Relaxed structures from a DFT study of these cases:
- MoO2Cl2 adsorbed on a full inhibitor layer of methanethiol (bound by MeSH → CH3S* + ½ H2; 7.8 per nm²) on bare Mo(110)
- the reaction MoO2Cl2 → MoOCl2* + O* at a full inhibitor layer of methanethiol (bound by MeSH → CH3S* + ½ H2; 7.8 per nm²) on bare Mo(110)
- the reaction MoO2Cl2 → MoO2Cl* + Cl* at a full inhibitor layer of methanethiol (bound by MeSH → CH3S* + ½ H2; 7.8 per nm²) on bare Mo(110)
- the reaction [CH3S]* + MoO2Cl2 → Cl* + [CH3S]MoO2Cl at a full inhibitor layer of methanethiol (bound by MeSH → CH3S* + ½ H2; 7.8 per nm²) on bare Mo(110)
- MoO2Cl2 adsorbed on a full inhibitor layer of methanethiol (bound by MeSH → CH3S* + ½ H2; 7.8 per nm²), less one molecule per cell, on bare Mo(110)
- the reaction MoO2Cl2 → MoOCl2* + O* at a full inhibitor layer of methanethiol (bound by MeSH → CH3S* + ½ H2; 7.8 per nm²), less one molecule per cell, on bare Mo(110)
- the reaction MoO2Cl2 → MoO2Cl* + Cl* at a full inhibitor layer of methanethiol (bound by MeSH → CH3S* + ½ H2; 7.8 per nm²), less one molecule per cell, on bare Mo(110)
- the reaction [CH3S]* + MoO2Cl2 → Cl* + [CH3S]MoO2Cl at a full inhibitor layer of methanethiol (bound by MeSH → CH3S* + ½ H2; 7.8 per nm²), less one molecule per cell, on bare Mo(110)

They can include metastable forms and reference structures, such as a clean host or a free molecule. Learned potentials proposed many of the starting structures, and made any amorphous part.

A slab (C12Cl2H36Mo89O2S12, net moment 0.6 μB), relaxed in r2SCAN+rVV10 with the first 44 atoms held:
153
Lattice="12.9631 0 0 -6.1003 11.8623 0 0 0 27.5" pbc="T T F"
Mo 6.482 0 6
Mo 9.15 0.539 6
Mo 11.819 1.078 6
Mo 1.525 1.618 6
Mo 4.194 2.157 6
Mo 6.863 2.696 6
Mo 9.532 3.235 6
Mo -0.762 3.774 6
Mo 1.906 4.314 6
Mo 4.575 4.853 6
Mo 7.244 5.392 6
Mo -3.05 5.931 6
Mo -0.381 6.47 6
Mo 2.288 7.01 6
Mo 4.957 7.549 6
Mo 7.625 8.088 6
Mo -2.669 8.627 6
Mo 0 9.166 6
Mo 2.669 9.706 6
Mo 5.338 10.245 6
Mo -4.957 10.784 6
Mo -2.288 11.323 6
Mo 0 0 8.223
Mo 2.669 0.539 8.223
Mo 5.338 1.078 8.223
Mo 8.007 1.618 8.223
Mo 10.676 2.157 8.223
Mo 0.381 2.696 8.223
Mo 3.05 3.235 8.223
Mo 5.719 3.774 8.223
Mo 8.388 4.314 8.223
Mo -1.906 4.853 8.223
Mo 0.763 5.392 8.223
Mo 3.431 5.931 8.223
Mo 6.1 6.47 8.223
Mo 8.769 7.01 8.223
Mo -1.525 7.549 8.223
Mo 1.144 8.088 8.223
Mo 3.813 8.627 8.223
Mo 6.482 9.166 8.223
Mo -3.813 9.706 8.223
Mo -1.144 10.245 8.223
Mo 1.525 10.784 8.223
Mo 4.194 11.323 8.223
Mo 11.838 1.087 10.429
Mo 1.529 1.604 10.44
Mo 4.181 2.175 10.432
Mo 1.869 4.313 10.435
Mo 4.613 4.843 10.44
Mo -3.029 5.927 10.393
Mo 2.309 7.015 10.43
Mo 4.958 7.535 10.431
Mo 7.607 8.11 10.417
Mo 5.294 10.253 10.428
Mo -4.921 10.779 10.449
Mo 0.391 11.859 10.408
Mo 9.158 0.571 10.478
Mo 6.846 2.684 10.527
Mo 9.491 3.236 10.464
Mo -0.742 3.739 10.454
Mo 7.245 5.403 10.493
Mo -0.364 6.501 10.479
Mo -2.684 8.605 10.505
Mo -0.039 9.161 10.46
Mo 2.682 9.671 10.45
Mo -2.288 11.324 10.505
Mo 12.933 0 12.506
Mo 3.015 3.215 12.543
Mo -1.869 4.883 12.476
Mo 3.424 5.931 12.49
Mo 6.419 9.147 12.519
Mo 1.538 10.801 12.482
Mo 8.427 4.321 12.642
Mo -1.142 10.236 12.641
Mo 2.671 0.556 12.672
Mo 5.299 1.069 12.712
Mo 5.675 3.851 12.726
Mo 0.81 5.405 12.667
Mo 6.108 6.474 12.653
Mo 8.748 7.004 12.662
Mo 4.233 11.334 12.652
Mo 7.973 1.563 12.756
Mo 10.611 2.16 12.759
Mo 0.352 2.766 12.769
Mo -1.565 7.515 12.753
Mo 1.077 8.092 12.761
Mo 3.769 8.694 12.761
Mo -3.89 9.789 12.766
S -2.829 5.973 14.341
S 7.74 8.36 14.324
S 6.78 0.07 14.369
S 12.173 1.257 14.357
S 4.38 2.527 14.375
S 2.66 7.158 14.351
S 9.053 2.778 14.502
S -0.455 8.69 14.537
S 0.305 4.285 14.789
S 3.739 10.218 14.773
S -4.008 11.308 14.777
Cl 6.004 5.34 14.87
H 2.617 4.5 15.535
H 6.058 10.416 15.503
H -1.765 11.64 15.627
C 1.721 4.017 15.921
C 5.156 9.951 15.902
H 1.896 2.945 16.009
H -0.299 6.805 16.044
H 5.309 8.88 16.018
C -2.651 11.135 15.996
C 9.918 5.567 16.117
C 8.012 8.253 16.124
H -2.43 10.079 16.148
H 9.306 1.06 16.161
C -0.633 1.371 16.17
C 9.084 2.125 16.215
C 4.795 2.633 16.152
H 5.88 2.645 16.228
C 2.853 7.284 16.157
C -0.455 7.875 16.188
C 0.729 11.59 16.168
H -2.296 4.805 16.329
H 8.903 5.196 16.261
H -3.875 8.219 16.281
H 0.058 10.752 16.347
H 0.349 0.968 16.415
H -0.713 2.421 16.449
H 3.859 6.938 16.388
H 2.719 8.328 16.438
H 1.754 11.298 16.387
H 4.386 3.56 16.548
H 7.521 7.354 16.498
H 11.548 0.772 16.628
H 2.128 6.634 16.64
H 7.592 9.144 16.585
H 6.522 0.598 16.743
H 4.364 1.776 16.666
H 8.116 2.313 16.673
H -2.868 6.446 16.731
H -1.418 8.065 16.661
H 9.854 2.655 16.772
H 0.34 8.31 16.791
H 1.472 4.428 16.9
H 4.902 10.375 16.876
H -2.985 11.578 16.936
O 3.867 4.994 18.188
S 7.1 4.512 18.331
Cl 5.632 7.783 18.835
H 9.335 4.756 19.152
Mo 5.165 5.532 19.178
H 8.435 6.285 19.315
C 8.381 5.204 19.433
H 8.161 4.958 20.47
O 5.057 5.136 20.825

A slab (C12Cl2H36Mo89O2S12), relaxed in r2SCAN+rVV10 with the first 44 atoms held:
153
Lattice="12.9631 0 0 -6.1003 11.8623 0 0 0 27.5" pbc="T T F"
Mo 6.482 0 6
Mo 9.15 0.539 6
Mo 11.819 1.078 6
Mo 1.525 1.618 6
Mo 4.194 2.157 6
Mo 6.863 2.696 6
Mo 9.532 3.235 6
Mo -0.762 3.774 6
Mo 1.906 4.314 6
Mo 4.575 4.853 6
Mo 7.244 5.392 6
Mo -3.05 5.931 6
Mo -0.381 6.47 6
Mo 2.288 7.01 6
Mo 4.957 7.549 6
Mo 7.625 8.088 6
Mo -2.669 8.627 6
Mo 0 9.166 6
Mo 2.669 9.706 6
Mo 5.338 10.245 6
Mo -4.957 10.784 6
Mo -2.288 11.323 6
Mo 0 0 8.223
Mo 2.669 0.539 8.223
Mo 5.338 1.078 8.223
Mo 8.007 1.618 8.223
Mo 10.676 2.157 8.223
Mo 0.381 2.696 8.223
Mo 3.05 3.235 8.223
Mo 5.719 3.774 8.223
Mo 8.388 4.314 8.223
Mo -1.906 4.853 8.223
Mo 0.763 5.392 8.223
Mo 3.431 5.931 8.223
Mo 6.1 6.47 8.223
Mo 8.769 7.01 8.223
Mo -1.525 7.549 8.223
Mo 1.144 8.088 8.223
Mo 3.813 8.627 8.223
Mo 6.482 9.166 8.223
Mo -3.813 9.706 8.223
Mo -1.144 10.245 8.223
Mo 1.525 10.784 8.223
Mo 4.194 11.323 8.223
Mo 4.176 2.149 10.428
Mo 6.878 2.65 10.44
Mo 9.538 3.218 10.415
Mo 4.613 4.825 10.407
Mo 7.249 5.413 10.42
Mo 2.283 7.003 10.421
Mo -2.675 8.617 10.421
Mo -0.043 9.216 10.376
Mo -4.941 10.761 10.44
Mo 6.494 0.038 10.458
Mo 9.159 0.53 10.503
Mo 11.853 1.044 10.467
Mo 1.511 1.61 10.462
Mo -0.755 3.757 10.521
Mo 1.88 4.337 10.453
Mo -3.004 5.929 10.464
Mo -0.392 6.471 10.49
Mo 4.916 7.517 10.503
Mo 7.638 8.048 10.451
Mo 2.631 9.727 10.476
Mo 5.326 10.221 10.452
Mo -2.313 11.369 10.451
Mo 5.789 3.791 12.525
Mo 8.352 4.323 12.492
Mo -1.185 10.282 12.491
Mo 3.046 3.182 12.567
Mo 0.951 8.195 12.588
Mo 3.65 8.52 12.645
Mo 6.411 9.136 12.624
Mo -3.855 9.743 12.607
Mo 2.662 0.511 12.732
Mo 8.044 1.662 12.738
Mo 10.721 2.035 12.721
Mo -1.977 4.867 12.692
Mo 0.842 5.477 12.672
Mo 3.615 5.618 12.669
Mo 8.785 7.06 12.655
Mo -1.563 7.613 12.664
Mo 1.539 10.771 12.701
Mo 4.166 11.206 12.723
Mo 6.88 11.811 12.694
Mo 5.37 1.142 12.79
Mo 0.418 2.802 12.751
Mo 6.237 6.492 12.886
O 5.165 8.052 13.783
O 5.813 10.587 13.949
S 2.3 6.972 14.096
S 9.484 3.302 14.315
S -0.614 1.443 14.387
S 3.722 1.898 14.429
S -0.061 9.396 14.387
S 5.109 5.062 14.479
S -2.35 6.408 14.561
S 0.199 4.336 14.699
S 7.626 7.433 14.743
S 2.989 10.446 14.654
S -3.853 10.953 14.72
S 6.818 1.009 14.751
Mo 7.207 9.709 15.186
H 6.996 3.33 15.446
H -1.62 11.242 15.434
H 2.458 4.257 15.561
H 9.513 0.733 15.666
H 7.789 5.371 15.884
H -0.395 6.922 15.916
C 2.414 7.19 15.892
H -2.262 9.625 15.862
C -2.455 10.69 15.851
C 6.807 2.393 15.963
C 1.47 4.129 15.998
C 9.962 3.43 16.089
H 10.991 3.785 16.092
C -1.441 6.731 16.133
H 3.08 8.036 16.063
C 3.186 11.611 16.061
C -0.44 1.189 16.181
C 7.9 6.401 16.217
C 0.336 9.683 16.172
C 3.572 1.753 16.259
C 5.015 5.308 16.298
H 2.829 6.291 16.32
H 1.422 7.363 16.295
H 1.381 9.446 16.329
H 0.586 0.868 16.363
H 1.371 3.128 16.406
H 0.167 10.741 16.36
H 11.838 0.398 16.481
H 2.608 1.313 16.502
H 5.856 2.442 16.482
H 5.031 6.378 16.503
H 4.37 1.119 16.627
H 9.88 2.45 16.554
H 9.299 4.141 16.576
H 8.897 6.588 16.601
H -1.92 7.591 16.603
H 2.265 11.636 16.642
H -0.66 2.112 16.714
H 7.594 2.181 16.688
H 3.652 2.751 16.681
H 4.098 4.851 16.667
Cl 5.349 9.193 16.654
H 3.997 11.209 16.664
H 5.866 4.813 16.756
H 1.283 4.856 16.79
H -1.541 5.857 16.777
H -0.312 9.069 16.791
H -2.727 11.015 16.85
H 7.169 6.683 16.969
Cl -4.581 9.269 17.297

A slab (C12Cl2H36Mo89O2S12), relaxed in r2SCAN+rVV10 with the first 44 atoms held:
153
Lattice="12.9631 0 0 -6.1003 11.8623 0 0 0 27.5" pbc="T T F"
Mo 6.482 0 6
Mo 9.15 0.539 6
Mo 11.819 1.078 6
Mo 1.525 1.618 6
Mo 4.194 2.157 6
Mo 6.863 2.696 6
Mo 9.532 3.235 6
Mo -0.762 3.774 6
Mo 1.906 4.314 6
Mo 4.575 4.853 6
Mo 7.244 5.392 6
Mo -3.05 5.931 6
Mo -0.381 6.47 6
Mo 2.288 7.01 6
Mo 4.957 7.549 6
Mo 7.625 8.088 6
Mo -2.669 8.627 6
Mo 0 9.166 6
Mo 2.669 9.706 6
Mo 5.338 10.245 6
Mo -4.957 10.784 6
Mo -2.288 11.323 6
Mo 0 0 8.223
Mo 2.669 0.539 8.223
Mo 5.338 1.078 8.223
Mo 8.007 1.618 8.223
Mo 10.676 2.157 8.223
Mo 0.381 2.696 8.223
Mo 3.05 3.235 8.223
Mo 5.719 3.774 8.223
Mo 8.388 4.314 8.223
Mo -1.906 4.853 8.223
Mo 0.763 5.392 8.223
Mo 3.431 5.931 8.223
Mo 6.1 6.47 8.223
Mo 8.769 7.01 8.223
Mo -1.525 7.549 8.223
Mo 1.144 8.088 8.223
Mo 3.813 8.627 8.223
Mo 6.482 9.166 8.223
Mo -3.813 9.706 8.223
Mo -1.144 10.245 8.223
Mo 1.525 10.784 8.223
Mo 4.194 11.323 8.223
Mo 4.177 2.149 10.428
Mo 6.879 2.65 10.441
Mo 9.541 3.221 10.419
Mo 4.613 4.825 10.408
Mo 7.246 5.409 10.414
Mo 2.281 7.003 10.423
Mo 7.636 8.05 10.444
Mo -2.673 8.62 10.416
Mo -0.045 9.213 10.381
Mo -4.942 10.762 10.438
Mo 6.494 0.038 10.459
Mo 9.16 0.532 10.502
Mo 11.852 1.047 10.466
Mo 1.512 1.609 10.461
Mo -0.756 3.759 10.526
Mo 1.88 4.336 10.454
Mo -3.002 5.929 10.468
Mo -0.395 6.47 10.496
Mo 4.914 7.517 10.502
Mo 2.63 9.725 10.477
Mo 5.325 10.223 10.452
Mo -2.312 11.368 10.453
Mo 5.789 3.791 12.525
Mo 8.353 4.332 12.494
Mo -1.187 10.278 12.492
Mo 3.051 3.18 12.567
Mo 8.772 7.07 12.612
Mo 0.943 8.19 12.593
Mo 3.648 8.517 12.646
Mo 6.408 9.134 12.621
Mo -3.858 9.738 12.606
Mo 2.667 0.51 12.732
Mo 8.049 1.668 12.735
Mo 10.724 2.032 12.723
Mo 0.423 2.789 12.744
Mo -1.98 4.883 12.718
Mo 0.844 5.475 12.674
Mo 3.615 5.62 12.67
Mo -1.576 7.607 12.689
Mo 1.542 10.77 12.7
Mo 4.167 11.211 12.722
Mo 6.885 11.806 12.695
Mo 5.373 1.141 12.789
Mo 6.236 6.492 12.883
O 5.168 8.049 13.784
O 5.812 10.583 13.947
S 2.305 6.973 14.1
S 9.501 3.32 14.315
S -0.613 1.437 14.387
S 3.726 1.895 14.429
S -0.048 9.409 14.386
S 5.114 5.062 14.481
S -2.301 6.416 14.639
S 6.826 1.014 14.748
S 0.218 4.309 14.686
S 7.66 7.434 14.726
S 2.995 10.446 14.651
S -3.841 10.949 14.718
Mo 7.215 9.711 15.176
H 7.021 3.333 15.448
H -1.61 11.227 15.435
H 2.47 4.251 15.566
H 9.532 0.729 15.666
H 7.808 5.38 15.885
H -0.235 6.88 15.859
C 2.468 7.194 15.893
H -2.26 9.61 15.865
C -2.447 10.677 15.851
C 6.812 2.397 15.961
C 1.479 4.127 15.997
H 3.186 8.001 16.042
C 9.966 3.434 16.094
H 11.005 3.761 16.104
C -1.259 6.657 16.135
C 3.194 11.608 16.06
C -0.433 1.183 16.18
C 7.915 6.413 16.212
C 0.35 9.691 16.17
C 3.576 1.745 16.259
C 5.033 5.3 16.301
H 2.837 6.272 16.314
H 1.5 7.428 16.321
H 1.396 9.453 16.325
H 0.591 0.856 16.358
H 1.38 3.133 16.423
H 0.182 10.748 16.362
H 11.841 0.395 16.481
H 2.613 1.303 16.502
H 5.852 2.459 16.462
H 5.048 6.369 16.51
H 4.377 1.112 16.625
H 9.854 2.457 16.559
H 9.322 4.166 16.574
H 8.911 6.603 16.599
Cl 5.359 9.188 16.647
H 2.271 11.641 16.635
H -0.647 2.106 16.715
H 7.583 2.176 16.7
H 3.654 2.742 16.684
H 4.121 4.84 16.676
H 5.891 4.807 16.749
H -1.297 5.752 16.741
H -1.712 7.481 16.689
H 3.999 11.199 16.666
H 1.282 4.867 16.774
H -0.298 9.075 16.786
H -2.719 11.006 16.849
H 7.176 6.701 16.953
Cl -4.583 9.279 17.292

A slab (C12Cl2H36Mo89O2S12, net moment 2 μB), relaxed in r2SCAN+rVV10 with the first 44 atoms held:
153
Lattice="12.9631 0 0 -6.1003 11.8623 0 0 0 27.5" pbc="T T F"
Mo 6.482 0 6
Mo 9.15 0.539 6
Mo 11.819 1.078 6
Mo 1.525 1.618 6
Mo 4.194 2.157 6
Mo 6.863 2.696 6
Mo 9.532 3.235 6
Mo -0.762 3.774 6
Mo 1.906 4.314 6
Mo 4.575 4.853 6
Mo 7.244 5.392 6
Mo -3.05 5.931 6
Mo -0.381 6.47 6
Mo 2.288 7.01 6
Mo 4.957 7.549 6
Mo 7.625 8.088 6
Mo -2.669 8.627 6
Mo 0 9.166 6
Mo 2.669 9.706 6
Mo 5.338 10.245 6
Mo -4.957 10.784 6
Mo -2.288 11.323 6
Mo 0 0 8.223
Mo 2.669 0.539 8.223
Mo 5.338 1.078 8.223
Mo 8.007 1.618 8.223
Mo 10.676 2.157 8.223
Mo 0.381 2.696 8.223
Mo 3.05 3.235 8.223
Mo 5.719 3.774 8.223
Mo 8.388 4.314 8.223
Mo -1.906 4.853 8.223
Mo 0.763 5.392 8.223
Mo 3.431 5.931 8.223
Mo 6.1 6.47 8.223
Mo 8.769 7.01 8.223
Mo -1.525 7.549 8.223
Mo 1.144 8.088 8.223
Mo 3.813 8.627 8.223
Mo 6.482 9.166 8.223
Mo -3.813 9.706 8.223
Mo -1.144 10.245 8.223
Mo 1.525 10.784 8.223
Mo 4.194 11.323 8.223
Mo 1.514 1.619 10.448
Mo 4.173 2.15 10.429
Mo 6.876 2.646 10.44
Mo 9.537 3.218 10.416
Mo 4.613 4.825 10.407
Mo 7.249 5.408 10.422
Mo 2.289 7.009 10.427
Mo -2.678 8.616 10.426
Mo -0.041 9.214 10.376
Mo 5.319 10.221 10.449
Mo -4.945 10.755 10.424
Mo -2.314 11.368 10.449
Mo 6.494 0.035 10.458
Mo 9.156 0.529 10.51
Mo 11.849 1.047 10.46
Mo -0.76 3.764 10.52
Mo 1.881 4.338 10.455
Mo -3.007 5.93 10.47
Mo -0.392 6.474 10.492
Mo 4.923 7.521 10.508
Mo 7.632 8.046 10.451
Mo 2.638 9.726 10.483
Mo 5.784 3.784 12.523
Mo 8.352 4.317 12.496
Mo -1.19 10.282 12.485
Mo 3.046 3.162 12.575
Mo 8.773 7.064 12.645
Mo 0.956 8.196 12.586
Mo 6.44 9.162 12.638
Mo -3.867 9.734 12.603
Mo 6.861 11.858 12.613
Mo 2.628 0.467 12.723
Mo 8.039 1.658 12.74
Mo 10.706 2.048 12.725
Mo 0.413 2.818 12.741
Mo -1.978 4.88 12.696
Mo 0.852 5.477 12.67
Mo 3.613 5.614 12.666
Mo -1.562 7.611 12.683
Mo 3.681 8.521 12.662
Mo 1.548 10.759 12.715
Mo 4.197 11.214 12.731
Mo 5.353 1.131 12.792
Mo 6.23 6.485 12.886
O 5.204 8.066 13.806
O 5.918 10.591 13.993
S 2.305 6.971 14.093
S 9.471 3.289 14.331
S -0.608 1.445 14.362
S 3.69 1.827 14.424
S -0.059 9.406 14.377
S 5.096 5.04 14.472
S -2.325 6.404 14.595
S 3.024 10.418 14.646
S 6.814 0.974 14.741
S 0.211 4.333 14.7
S 7.631 7.331 14.778
S -3.975 10.881 14.759
Mo 7.073 9.533 15.408
H -1.731 11.099 15.44
H 6.946 3.291 15.45
H 2.475 4.21 15.545
H 9.532 0.692 15.684
H -2.39 9.487 15.841
H 7.807 5.236 15.878
H -0.349 6.917 15.925
C 2.389 7.153 15.892
C -2.571 10.556 15.861
C 6.802 2.345 15.967
C 1.488 4.068 15.981
C -0.437 1.152 16.149
C 9.978 3.388 16.099
H 11.007 3.746 16.089
H 3.057 7.99 16.093
C 3.209 11.565 16.07
C 7.91 6.262 16.224
C -1.381 6.676 16.154
C 0.311 9.685 16.166
H 0.583 0.813 16.325
C 3.575 1.656 16.254
H 1.39 3.049 16.343
C 4.989 5.243 16.294
H 2.795 6.243 16.308
H 1.392 7.323 16.285
H 1.349 9.427 16.343
H 0.157 10.746 16.349
H 11.827 0.366 16.43
H 2.614 1.215 16.506
H 5.866 2.359 16.515
H 9.91 2.4 16.548
H 5.001 6.308 16.527
H 4.377 1.01 16.594
H 9.324 4.087 16.613
H 4.071 4.775 16.645
H 8.908 6.451 16.608
H 2.284 11.58 16.643
H -0.649 2.066 16.701
H 7.617 2.153 16.665
H 3.667 2.646 16.693
H 5.838 4.74 16.746
H -1.875 7.493 16.683
H 4.014 11.16 16.679
H 1.308 4.759 16.807
H -1.43 5.769 16.756
Cl 5.19 8.979 16.808
H -0.361 9.083 16.771
H -2.814 10.867 16.872
H 7.178 6.524 16.982
Cl -4.685 9.165 17.473

A slab (C12Cl2H36Mo89O2S12), relaxed in r2SCAN+rVV10 with the first 44 atoms held:
153
Lattice="12.9631 0 0 -6.1003 11.8623 0 0 0 27.5" pbc="T T F"
Mo 6.482 0 6
Mo 9.15 0.539 6
Mo 11.819 1.078 6
Mo 1.525 1.618 6
Mo 4.194 2.157 6
Mo 6.863 2.696 6
Mo 9.532 3.235 6
Mo -0.762 3.774 6
Mo 1.906 4.314 6
Mo 4.575 4.853 6
Mo 7.244 5.392 6
Mo -3.05 5.931 6
Mo -0.381 6.47 6
Mo 2.288 7.01 6
Mo 4.957 7.549 6
Mo 7.625 8.088 6
Mo -2.669 8.627 6
Mo 0 9.166 6
Mo 2.669 9.706 6
Mo 5.338 10.245 6
Mo -4.957 10.784 6
Mo -2.288 11.323 6
Mo 0 0 8.223
Mo 2.669 0.539 8.223
Mo 5.338 1.078 8.223
Mo 8.007 1.618 8.223
Mo 10.676 2.157 8.223
Mo 0.381 2.696 8.223
Mo 3.05 3.235 8.223
Mo 5.719 3.774 8.223
Mo 8.388 4.314 8.223
Mo -1.906 4.853 8.223
Mo 0.763 5.392 8.223
Mo 3.431 5.931 8.223
Mo 6.1 6.47 8.223
Mo 8.769 7.01 8.223
Mo -1.525 7.549 8.223
Mo 1.144 8.088 8.223
Mo 3.813 8.627 8.223
Mo 6.482 9.166 8.223
Mo -3.813 9.706 8.223
Mo -1.144 10.245 8.223
Mo 1.525 10.784 8.223
Mo 4.194 11.323 8.223
Mo 1.528 1.609 10.439
Mo 4.199 2.142 10.425
Mo 6.863 2.684 10.42
Mo 9.518 3.25 10.403
Mo 4.622 4.825 10.437
Mo 7.234 5.425 10.443
Mo -3.005 5.918 10.419
Mo 2.296 6.983 10.423
Mo -0.041 9.179 10.37
Mo -2.338 11.329 10.416
Mo 0.424 11.85 10.419
Mo 9.148 0.567 10.534
Mo 11.812 1.082 10.454
Mo -0.729 3.763 10.468
Mo 1.909 4.322 10.478
Mo -0.353 6.477 10.477
Mo 4.95 7.558 10.542
Mo 7.626 8.102 10.455
Mo -2.695 8.6 10.465
Mo 2.667 9.725 10.536
Mo 5.287 10.277 10.451
Mo -4.951 10.768 10.469
Mo 0.011 0.114 12.533
Mo 5.345 1.046 12.508
Mo 8.354 4.264 12.483
Mo -1.21 10.265 12.484
Mo 3.029 3.138 12.558
Mo -1.849 4.919 12.583
Mo 1.016 8.179 12.598
Mo 7.977 1.572 12.736
Mo 10.64 2.337 12.7
Mo 0.387 2.758 12.723
Mo 5.722 3.702 12.688
Mo 0.883 5.367 12.725
Mo 3.692 5.68 12.734
Mo 6.279 6.559 12.671
Mo 8.985 6.845 12.681
Mo -1.472 7.628 12.701
Mo 3.665 8.472 12.684
Mo 6.233 9.417 12.697
Mo -3.924 9.768 12.695
Mo 1.415 10.749 12.655
Mo 2.683 0.529 12.756
Mo 4.238 11.343 12.964
S 2.238 6.882 14.148
S 7.625 8.107 14.098
S 11.724 0.985 14.343
S 4.319 2.087 14.34
S 9.034 3.072 14.366
S -0.076 9.369 14.371
S 5.312 5.325 14.459
S -2.43 6.298 14.477
S 4.686 9.606 14.525
Cl 2.328 11.825 14.685
S 0.323 4.065 14.816
S -4.09 11.148 14.784
H 2.659 4.005 15.543
H -1.795 11.347 15.541
C 1.713 3.642 15.945
C 7.716 8.062 15.911
H 1.757 2.555 16.022
C 2.139 6.951 15.959
C -2.703 10.934 15.97
C 4.822 2.099 16.123
C 0.361 9.653 16.131
C 11.814 1.21 16.152
C 8.954 3.117 16.19
C -2.074 6.656 16.242
H 1.089 6.992 16.239
H 8.108 7.087 16.19
H 8.378 8.863 16.234
H 1.438 9.563 16.234
H -2.551 9.873 16.164
H 5.564 1.313 16.262
H -0.974 2.271 16.331
H 5.266 3.07 16.331
C 5.305 5.726 16.257
H 2.659 7.836 16.315
H 6.723 8.211 16.322
H 8.077 3.711 16.449
H 2.597 6.053 16.358
H -1.055 6.321 16.429
H 5.006 6.765 16.376
H -2.177 7.724 16.428
C 4.683 9.813 16.351
H 0.051 10.662 16.393
H -0.307 0.616 16.506
H 10.877 0.88 16.597
H 8.851 2.103 16.579
H 9.863 3.59 16.56
H 5.607 10.314 16.634
H 3.818 10.419 16.623
H 6.309 5.573 16.651
H 3.949 1.929 16.751
H 4.598 5.076 16.772
H 4.613 8.844 16.844
H -0.158 8.932 16.758
H 1.511 4.076 16.927
H -2.766 6.094 16.868
H -2.952 11.433 16.907
S 7.664 0.409 18.379
H 7.233 2.74 18.723
Cl 2.306 8.795 19.047
O -0.823 10.049 19
H 5.777 1.779 19.075
C 6.858 1.833 19.2
Mo 0.742 10.438 19.57
H 7.108 1.843 20.258
O 0.749 10.894 21.205
